Relaxed structures from a DFT study of MoHI3 adsorbed on Mo(110)

They can include metastable forms and reference structures, such as a clean host or a free molecule. Learned potentials proposed many of the starting structures, and made any amorphous part.

A slab (HI3Mo65), relaxed in rev-vdW-DF2 with the first 32 atoms held:
69
Lattice="10.9074 0 0 -3.6358 10.2836 0 0 0 22.5" pbc="T T F"
Mo 0 0 6
Mo 2.727 0 6
Mo 5.454 0 6
Mo 8.181 0 6
Mo -0.909 2.571 6
Mo 1.818 2.571 6
Mo 4.545 2.571 6
Mo 7.272 2.571 6
Mo -1.818 5.142 6
Mo 0.909 5.142 6
Mo 3.636 5.142 6
Mo 6.363 5.142 6
Mo -2.727 7.713 6
Mo 0 7.713 6
Mo 2.727 7.713 6
Mo 5.454 7.713 6
Mo 0.909 1.285 8.226
Mo 3.636 1.285 8.226
Mo 6.363 1.285 8.226
Mo 9.089 1.285 8.226
Mo 0 3.856 8.226
Mo 2.727 3.856 8.226
Mo 5.454 3.856 8.226
Mo 8.181 3.856 8.226
Mo -0.909 6.427 8.226
Mo 1.818 6.427 8.226
Mo 4.545 6.427 8.226
Mo 7.272 6.427 8.226
Mo -1.818 8.998 8.226
Mo 0.909 8.998 8.226
Mo 3.636 8.998 8.226
Mo 6.363 8.998 8.226
Mo 5.463 0.017 10.447
Mo 7.261 2.551 10.444
Mo 2.74 7.735 10.442
Mo 7.278 10.261 10.45
Mo 2.725 0.001 10.479
Mo 9.996 2.55 10.453
Mo 1.808 2.575 10.471
Mo 4.534 2.577 10.464
Mo 0.898 5.145 10.463
Mo 6.361 5.136 10.476
Mo 9.081 5.123 10.465
Mo 3.629 5.158 10.463
Mo 0.014 7.72 10.466
Mo 5.466 7.705 10.469
Mo 8.172 7.72 10.463
Mo 4.552 10.279 10.467
Mo 0.929 1.284 12.643
Mo 3.668 1.292 12.593
Mo 6.374 1.281 12.594
Mo 9.079 1.279 12.585
Mo 2.749 3.823 12.649
Mo 8.179 3.801 12.619
Mo 5.406 3.856 12.601
Mo -0.952 6.432 12.614
Mo 4.58 6.421 12.622
Mo 0.959 8.999 12.627
Mo 3.64 8.993 12.585
Mo 6.379 8.99 12.616
Mo -0.036 3.869 12.661
Mo 7.213 6.443 12.665
Mo 1.851 6.45 12.681
Mo -1.858 9.04 12.662
H 2.26 6.022 14.494
Mo 0.462 5.562 14.579
I 1.316 2.872 15.086
I 8.397 5.223 15.055
I -0.33 8.36 15.065

A slab (HI3Mo65), relaxed in rev-vdW-DF2 with the first 32 atoms held:
69
Lattice="10.9074 0 0 -3.6358 10.2836 0 0 0 22.5" pbc="T T F"
Mo 0 0 6
Mo 2.727 0 6
Mo 5.454 0 6
Mo 8.181 0 6
Mo -0.909 2.571 6
Mo 1.818 2.571 6
Mo 4.545 2.571 6
Mo 7.272 2.571 6
Mo -1.818 5.142 6
Mo 0.909 5.142 6
Mo 3.636 5.142 6
Mo 6.363 5.142 6
Mo -2.727 7.713 6
Mo 0 7.713 6
Mo 2.727 7.713 6
Mo 5.454 7.713 6
Mo 0.909 1.285 8.226
Mo 3.636 1.285 8.226
Mo 6.363 1.285 8.226
Mo 9.089 1.285 8.226
Mo 0 3.856 8.226
Mo 2.727 3.856 8.226
Mo 5.454 3.856 8.226
Mo 8.181 3.856 8.226
Mo -0.909 6.427 8.226
Mo 1.818 6.427 8.226
Mo 4.545 6.427 8.226
Mo 7.272 6.427 8.226
Mo -1.818 8.998 8.226
Mo 0.909 8.998 8.226
Mo 3.636 8.998 8.226
Mo 6.363 8.998 8.226
Mo 0.883 5.109 10.428
Mo 3.625 5.131 10.449
Mo 0.021 0.005 10.453
Mo 5.48 0.004 10.464
Mo 8.204 0.007 10.458
Mo 1.811 2.568 10.469
Mo 4.542 2.575 10.456
Mo 7.271 2.571 10.468
Mo 9.985 2.562 10.468
Mo 6.359 5.149 10.462
Mo 9.082 5.127 10.456
Mo -2.727 7.716 10.476
Mo 0.006 7.701 10.467
Mo 2.737 7.734 10.463
Mo 5.443 7.728 10.475
Mo -0.909 10.282 10.454
Mo 0.916 1.278 12.599
Mo 3.623 1.316 12.595
Mo 6.368 1.316 12.602
Mo 9.096 1.3 12.587
Mo 2.788 3.791 12.648
Mo -0.014 3.894 12.634
Mo 5.457 3.873 12.607
Mo 8.181 3.857 12.616
Mo -0.941 6.443 12.63
Mo 1.812 6.364 12.587
Mo 4.565 6.403 12.618
Mo 7.299 6.392 12.601
Mo 6.363 8.983 12.643
Mo -1.848 9.047 12.65
Mo 3.625 9.049 12.726
Mo 0.884 9.066 12.671
H 2.35 9.597 14.097
Mo 2.234 7.727 14.533
I 1.608 4.691 15.05
I 5.04 7.873 15.063
I -0.6 8.033 15.07

A slab (HI3Mo65), relaxed in rev-vdW-DF2 with the first 32 atoms held:
69
Lattice="10.9074 0 0 -3.6358 10.2836 0 0 0 22.5" pbc="T T F"
Mo 0 0 6
Mo 2.727 0 6
Mo 5.454 0 6
Mo 8.181 0 6
Mo -0.909 2.571 6
Mo 1.818 2.571 6
Mo 4.545 2.571 6
Mo 7.272 2.571 6
Mo -1.818 5.142 6
Mo 0.909 5.142 6
Mo 3.636 5.142 6
Mo 6.363 5.142 6
Mo -2.727 7.713 6
Mo 0 7.713 6
Mo 2.727 7.713 6
Mo 5.454 7.713 6
Mo 0.909 1.285 8.226
Mo 3.636 1.285 8.226
Mo 6.363 1.285 8.226
Mo 9.089 1.285 8.226
Mo 0 3.856 8.226
Mo 2.727 3.856 8.226
Mo 5.454 3.856 8.226
Mo 8.181 3.856 8.226
Mo -0.909 6.427 8.226
Mo 1.818 6.427 8.226
Mo 4.545 6.427 8.226
Mo 7.272 6.427 8.226
Mo -1.818 8.998 8.226
Mo 0.909 8.998 8.226
Mo 3.636 8.998 8.226
Mo 6.363 8.998 8.226
Mo 4.544 2.593 10.446
Mo 9.083 5.132 10.436
Mo 0.024 7.751 10.429
Mo 2.728 0.007 10.466
Mo 5.435 0.005 10.466
Mo 7.259 2.547 10.46
Mo 1.818 2.575 10.468
Mo 9.983 2.554 10.453
Mo 3.633 5.145 10.477
Mo 6.367 5.131 10.478
Mo 0.907 5.162 10.462
Mo 2.736 7.727 10.451
Mo 5.466 7.705 10.457
Mo 8.178 7.707 10.452
Mo -3.632 10.282 10.46
Mo 4.543 10.278 10.472
Mo 9.134 1.219 12.642
Mo 0.853 1.31 12.614
Mo 3.603 1.317 12.632
Mo 6.336 1.316 12.584
Mo -0.012 3.829 12.645
Mo 5.406 3.901 12.623
Mo 4.579 6.415 12.614
Mo -0.917 6.491 12.591
Mo 0.993 8.934 12.619
Mo 3.657 8.976 12.593
Mo 6.381 8.969 12.621
Mo -1.862 9.06 12.639
Mo 2.749 3.796 12.653
Mo 8.217 3.877 12.688
Mo 1.81 6.44 12.662
Mo 7.213 6.442 12.733
Mo -1.557 5.279 14.472
H 7.66 5.986 14.527
I -0.342 9.916 14.921
I 7.708 2.031 14.965
I 1.327 4.784 15.054

A slab (HI3Mo65), relaxed in rev-vdW-DF2 with the first 32 atoms held:
69
Lattice="10.9074 0 0 -3.6358 10.2836 0 0 0 22.5" pbc="T T F"
Mo 0 0 6
Mo 2.727 0 6
Mo 5.454 0 6
Mo 8.181 0 6
Mo -0.909 2.571 6
Mo 1.818 2.571 6
Mo 4.545 2.571 6
Mo 7.272 2.571 6
Mo -1.818 5.142 6
Mo 0.909 5.142 6
Mo 3.636 5.142 6
Mo 6.363 5.142 6
Mo -2.727 7.713 6
Mo 0 7.713 6
Mo 2.727 7.713 6
Mo 5.454 7.713 6
Mo 0.909 1.285 8.226
Mo 3.636 1.285 8.226
Mo 6.363 1.285 8.226
Mo 9.089 1.285 8.226
Mo 0 3.856 8.226
Mo 2.727 3.856 8.226
Mo 5.454 3.856 8.226
Mo 8.181 3.856 8.226
Mo -0.909 6.427 8.226
Mo 1.818 6.427 8.226
Mo 4.545 6.427 8.226
Mo 7.272 6.427 8.226
Mo -1.818 8.998 8.226
Mo 0.909 8.998 8.226
Mo 3.636 8.998 8.226
Mo 6.363 8.998 8.226
Mo -1.807 5.153 10.45
Mo 0.934 5.174 10.429
Mo 2.727 0.002 10.454
Mo 1.812 2.582 10.466
Mo 4.545 2.567 10.475
Mo 7.282 2.556 10.475
Mo 9.989 2.55 10.464
Mo 6.366 5.135 10.461
Mo 3.643 5.158 10.456
Mo -2.724 7.709 10.456
Mo 0.007 7.715 10.47
Mo 2.74 7.723 10.468
Mo 5.454 7.713 10.468
Mo 1.797 10.279 10.453
Mo 4.521 10.277 10.457
Mo 7.245 10.28 10.463
Mo 3.666 1.238 12.65
Mo 6.361 1.301 12.643
Mo 2.758 3.841 12.629
Mo 0.006 3.919 12.59
Mo 5.426 3.891 12.601
Mo 8.158 3.883 12.619
Mo 1.832 6.39 12.636
Mo 4.544 6.427 12.616
Mo 7.269 6.41 12.608
Mo -0.97 6.493 12.648
Mo -1.806 8.969 12.595
Mo 0.903 9.006 12.599
Mo 3.629 8.984 12.587
Mo 6.357 8.969 12.603
Mo 0.933 1.217 12.67
Mo 9.101 1.235 12.727
H 10.376 0.69 14.1
Mo -0.419 2.555 14.534
I 0.214 5.599 15.048
I 2.417 2.25 15.067
I 7.681 2.407 15.062

A slab (HI3Mo65), relaxed in rev-vdW-DF2 with the first 32 atoms held:
69
Lattice="10.9074 0 0 -3.6358 10.2836 0 0 0 22.5" pbc="T T F"
Mo 0 0 6
Mo 2.727 0 6
Mo 5.454 0 6
Mo 8.181 0 6
Mo -0.909 2.571 6
Mo 1.818 2.571 6
Mo 4.545 2.571 6
Mo 7.272 2.571 6
Mo -1.818 5.142 6
Mo 0.909 5.142 6
Mo 3.636 5.142 6
Mo 6.363 5.142 6
Mo -2.727 7.713 6
Mo 0 7.713 6
Mo 2.727 7.713 6
Mo 5.454 7.713 6
Mo 0.909 1.285 8.226
Mo 3.636 1.285 8.226
Mo 6.363 1.285 8.226
Mo 9.089 1.285 8.226
Mo 0 3.856 8.226
Mo 2.727 3.856 8.226
Mo 5.454 3.856 8.226
Mo 8.181 3.856 8.226
Mo -0.909 6.427 8.226
Mo 1.818 6.427 8.226
Mo 4.545 6.427 8.226
Mo 7.272 6.427 8.226
Mo -1.818 8.998 8.226
Mo 0.909 8.998 8.226
Mo 3.636 8.998 8.226
Mo 6.363 8.998 8.226
Mo 8.187 0.029 10.443
Mo -0.887 2.556 10.443
Mo 4.553 2.59 10.432
Mo 0.884 5.126 10.443
Mo 2.741 7.703 10.436
Mo 8.165 7.699 10.432
Mo 5.458 0.006 10.482
Mo 1.824 2.562 10.474
Mo 7.28 2.574 10.476
Mo 3.612 5.14 10.463
Mo 6.355 5.148 10.451
Mo 9.089 5.133 10.476
Mo -0.004 7.707 10.482
Mo 5.448 7.736 10.463
Mo -3.626 10.28 10.474
Mo -0.901 10.278 10.469
Mo 9.122 1.248 12.616
Mo 0.856 1.323 12.633
Mo 3.626 1.287 12.639
Mo 6.294 1.364 12.631
Mo 0.047 3.839 12.616
Mo 2.787 3.805 12.592
Mo 5.47 3.846 12.62
Mo 8.16 3.871 12.57
Mo 7.287 6.415 12.62
Mo -1.005 6.466 12.631
Mo -1.823 9.008 12.639
Mo 0.966 8.958 12.643
Mo 6.432 8.959 12.592
Mo 1.815 6.407 12.68
Mo 4.617 6.377 12.747
Mo 3.654 9.008 12.68
Mo 3.117 7.438 14.459
H 4.679 6.333 14.619
I -0.411 9.932 14.931
I 7.655 0.52 14.954
I 0.244 5.465 14.954
